Relaxed crystal structures

NaHf2BO2 (P-3m1), relaxed in r2SCAN:
{"group": "P-3m1", "cell": {"a": 3.261, "c": 8.321}, "sites": [["B", "1a", 0, 0, 0], ["Hf", "2d", "1/3", "2/3", 0.167], ["O", "2d", "2/3", "1/3", 0.312], ["Na", "1b", 0, 0, 0.5]]}

Cs2Hf6O13 (C2/m), relaxed in r2SCAN:
{"group": "C2/m", "cell": {"a": 17.388, "b": 4.024, "c": 9.717, "beta": 99.99}, "sites": [["Cs", "4i", 0.4567, 0, 0.26], ["Hf", "4i", 0.1125, 0, 0.0913], ["Hf", "4i", 0.1749, 0, 0.4342], ["Hf", "4i", 0.2351, 0, 0.7821], ["O", "2a", 0, 0, 0], ["O", "4i", 0.2351, 0, 0.2405], ["O", "4i", 0.0829, 0, 0.2896], ["O", "4i", 0.2934, 0, 0.5733], ["O", "4i", 0.144, 0, 0.6193], ["O", "4i", 0.3562, 0, 0.8854], ["O", "4i", 0.1685, 0, 0.9211]]}

Cs2Hf7O15 (C2/m), relaxed in r2SCAN:
{"group": "C2/m", "cell": {"a": 17.474, "b": 4.009, "c": 22.55, "beta": 97.85}, "sites": [["Cs", "4i", 0.4627, 0, 0.898], ["Cs", "4i", 0.4411, 0, 0.3313], ["Hf", "4i", 0.1218, 0, 0.8242], ["Hf", "4i", 0.1764, 0, 0.9715], ["Hf", "4i", 0.2285, 0, 0.1206], ["Hf", "4i", 0.0988, 0, 0.2522], ["Hf", "4i", 0.1514, 0, 0.3995], ["Hf", "4i", 0.1987, 0, 0.5433], ["Hf", "4i", 0.2515, 0, 0.6926], ["O", "4i", 0.0112, 0, 0.7864], ["O", "4i", 0.241, 0, 0.8888], ["O", "4i", 0.0883, 0, 0.9094], ["O", "4i", 0.2913, 0, 0.0316], ["O", "4i", 0.1414, 0, 0.0507], ["O", "4i", 0.3468, 0, 0.1654], ["O", "4i", 0.1586, 0, 0.1798], ["O", "4i", 0.218, 0, 0.3177], ["O", "4i", 0.0648, 0, 0.3368], ["O", "4i", 0.2674, 0, 0.462], ["O", "4i", 0.1131, 0, 0.4775], ["O", "4i", 0.3138, 0, 0.6022], ["O", "4i", 0.1647, 0, 0.622], ["O", "4i", 0.3695, 0, 0.7372], ["O", "4i", 0.1811, 0, 0.7512]]}

CsRbHf6O13 (Cm), relaxed in r2SCAN:
{"group": "Cm", "cell": {"a": 17.179, "b": 4.011, "c": 9.739, "beta": 99.64}, "sites": [["Cs", "2a", 0.4566, 0, 0.2587], ["Rb", "2a", 0.5439, 0, 0.7475], ["Hf", "2a", 0.1128, 0, 0.092], ["Hf", "2a", 0.8873, 0, 0.9074], ["Hf", "2a", 0.1735, 0, 0.4359], ["Hf", "2a", 0.8271, 0, 0.5667], ["Hf", "2a", 0.2332, 0, 0.7796], ["Hf", "2a", 0.7658, 0, 0.2201], ["O", "2a", 0, 0, -0.0001], ["O", "2a", 0.2358, 0, 0.2418], ["O", "2a", 0.7643, 0, 0.7579], ["O", "2a", 0.0821, 0, 0.29], ["O", "2a", 0.9204, 0, 0.7101], ["O", "2a", 0.2933, 0, 0.574], ["O", "2a", 0.7065, 0, 0.4282], ["O", "2a", 0.1402, 0, 0.6197], ["O", "2a", 0.8577, 0, 0.3817], ["O", "2a", 0.3554, 0, 0.8834], ["O", "2a", 0.6444, 0, 0.1156], ["O", "2a", 0.1654, 0, 0.9181], ["O", "2a", 0.8319, 0, 0.0788]]}

Pt2Hf3O10 (C2/m), relaxed in r2SCAN0:
{"group": "C2/m", "cell": {"a": 24.066, "b": 3.173, "c": 4.745, "beta": 93.06}, "sites": [["Hf", "2a", 0, 0, 0], ["Hf", "4i", 0.6017, 0, 0.5286], ["Pt", "4i", 0.1979, 0, 0.0553], ["O", "4i", 0.539, 0, 0.2102], ["O", "4i", 0.0625, 0, 0.7129], ["O", "4i", 0.1418, 0, 0.3487], ["O", "4i", 0.6589, 0, 0.8786], ["O", "4i", 0.2587, 0, 0.7849]]}

HfO2 (P42/mnm), relaxed in r2SCAN0:
{"group": "P4_2/mnm", "cell": {"a": 4.817, "c": 3.216}, "sites": [["Hf", "2a", 0, 0, 0], ["O", "4f", 0.3054, 0.3054, 0]]}

In2Ga2Hf5O16 (C2/m), relaxed in r2SCAN:
{"group": "C2/m", "cell": {"a": 18.721, "b": 3.222, "c": 10.909, "beta": 102.37}, "sites": [["Hf", "2a", 0, 0, 0], ["Hf", "4i", 0.5593, 0, 0.3215], ["Hf", "4i", 0.1176, 0, 0.6419], ["In", "4i", 0.6713, 0, 0.954], ["Ga", "4i", 0.7858, 0, 0.7427], ["O", "4i", 0.5683, 0, 0.9953], ["O", "4i", 0.0349, 0, 0.1985], ["O", "4i", 0.0903, 0, 0.4431], ["O", "4i", 0.669, 0, 0.2862], ["O", "4i", 0.5458, 0, 0.6432], ["O", "4i", 0.147, 0, 0.8285], ["O", "4i", 0.6916, 0, 0.644], ["O", "4i", 0.7836, 0, 0.9129]]}

Sc2Ga2Hf5O16 (C2/m), relaxed in r2SCAN0:
{"group": "C2/m", "cell": {"a": 18.511, "b": 3.197, "c": 10.812, "beta": 102.37}, "sites": [["Hf", "2a", 0, 0, 0], ["Hf", "4i", 0.5607, 0, 0.3227], ["Hf", "4i", 0.1182, 0, 0.6453], ["Sc", "4i", 0.6712, 0, 0.9535], ["Ga", "4i", 0.7865, 0, 0.7481], ["O", "4i", 0.5698, 0, 0.994], ["O", "4i", 0.0357, 0, 0.1988], ["O", "4i", 0.0915, 0, 0.4453], ["O", "4i", 0.6693, 0, 0.2835], ["O", "4i", 0.5457, 0, 0.6446], ["O", "4i", 0.148, 0, 0.8342], ["O", "4i", 0.6923, 0, 0.6478], ["O", "4i", 0.7836, 0, 0.9171]]}

CsScHf3O8 (Cm), relaxed in r2SCAN0:
{"group": "Cm", "cell": {"a": 15.047, "b": 3.236, "c": 10.712, "beta": 134.54}, "sites": [["Cs", "2a", 0.5, 0, 0], ["Sc", "2a", 0.3486, 0, 0.1835], ["Hf", "2a", 0.8422, 0, 0.4863], ["Hf", "2a", 0.6601, 0, 0.8233], ["Hf", "2a", 0.1608, 0, 0.505], ["O", "2a", 0.1548, 0, 0.9399], ["O", "2a", 0.7899, 0, 0.6276], ["O", "2a", 0.8425, 0, 0.0474], ["O", "2a", 0.2137, 0, 0.3685], ["O", "2a", 0.5426, 0, 0.3727], ["O", "2a", 0.8344, 0, 0.2933], ["O", "2a", 0.4631, 0, 0.6254], ["O", "2a", 0.1692, 0, 0.7045]]}

CsScHf7O16 (P1), relaxed in r2SCAN0:
{"group": "P1", "cell": {"a": 7.778, "b": 6.41, "c": 7.828, "alpha": 78.16, "beta": 87.33, "gamma": 78.11}, "sites": [["Cs", "1a", -0.0032, 0.7539, 0.0007], ["Sc", "1a", 0.5082, 0.8258, 0.1846], ["Hf", "1a", 0.5148, 0.3253, 0.1829], ["Hf", "1a", 0.191, 0.5783, 0.4911], ["Hf", "1a", 0.1879, 0.0813, 0.4847], ["Hf", "1a", 0.4938, 0.673, 0.8185], ["Hf", "1a", 0.4861, 0.1704, 0.8208], ["Hf", "1a", 0.814, 0.918, 0.5041], ["Hf", "1a", 0.815, 0.419, 0.512], ["O", "1a", 0.3714, 0.9182, 0.9411], ["O", "1a", 0.3717, 0.4227, 0.9445], ["O", "1a", 0.9456, 0.6088, 0.6265], ["O", "1a", 0.9456, 0.1045, 0.6227], ["O", "1a", 0.628, 0.5786, 0.0507], ["O", "1a", 0.6256, 0.0811, 0.0511], ["O", "1a", 0.0574, 0.8891, 0.3721], ["O", "1a", 0.0559, 0.3942, 0.3751], ["O", "1a", 0.7066, 0.7274, 0.373], ["O", "1a", 0.7054, 0.2317, 0.3721], ["O", "1a", 0.3721, 0.5759, 0.2969], ["O", "1a", 0.3765, 0.0862, 0.2992], ["O", "1a", 0.2972, 0.7695, 0.6275], ["O", "1a", 0.2969, 0.2666, 0.6267], ["O", "1a", 0.6298, 0.9181, 0.7027], ["O", "1a", 0.6241, 0.416, 0.7006]]}

CsInHf7O16 (P1), relaxed in r2SCAN:
{"group": "P1", "cell": {"a": 7.813, "b": 6.439, "c": 7.903, "alpha": 78.21, "beta": 87.26, "gamma": 78.1}, "sites": [["Cs", "1a", 0.9965, 0.7523, 0.0028], ["In", "1a", 0.5063, 0.8251, 0.1888], ["Hf", "1a", 0.5209, 0.3251, 0.1798], ["Hf", "1a", 0.1903, 0.5782, 0.4917], ["Hf", "1a", 0.188, 0.0818, 0.4858], ["Hf", "1a", 0.4935, 0.6731, 0.8167], ["Hf", "1a", 0.4842, 0.1719, 0.82], ["Hf", "1a", 0.8148, 0.9184, 0.5071], ["Hf", "1a", 0.8159, 0.4177, 0.5146], ["O", "1a", 0.3675, 0.9195, 0.9368], ["O", "1a", 0.3717, 0.4237, 0.9438], ["O", "1a", 0.9456, 0.6087, 0.628], ["O", "1a", 0.9458, 0.1041, 0.6251], ["O", "1a", 0.6332, 0.5742, 0.0456], ["O", "1a", 0.6298, 0.0858, 0.0467], ["O", "1a", 0.058, 0.8894, 0.3739], ["O", "1a", 0.0553, 0.3937, 0.377], ["O", "1a", 0.7085, 0.7264, 0.3774], ["O", "1a", 0.707, 0.2315, 0.3725], ["O", "1a", 0.3694, 0.5699, 0.2973], ["O", "1a", 0.3742, 0.0938, 0.3], ["O", "1a", 0.2989, 0.7692, 0.6256], ["O", "1a", 0.2955, 0.2674, 0.6279], ["O", "1a", 0.6295, 0.9191, 0.7027], ["O", "1a", 0.6237, 0.4154, 0.7004]]}
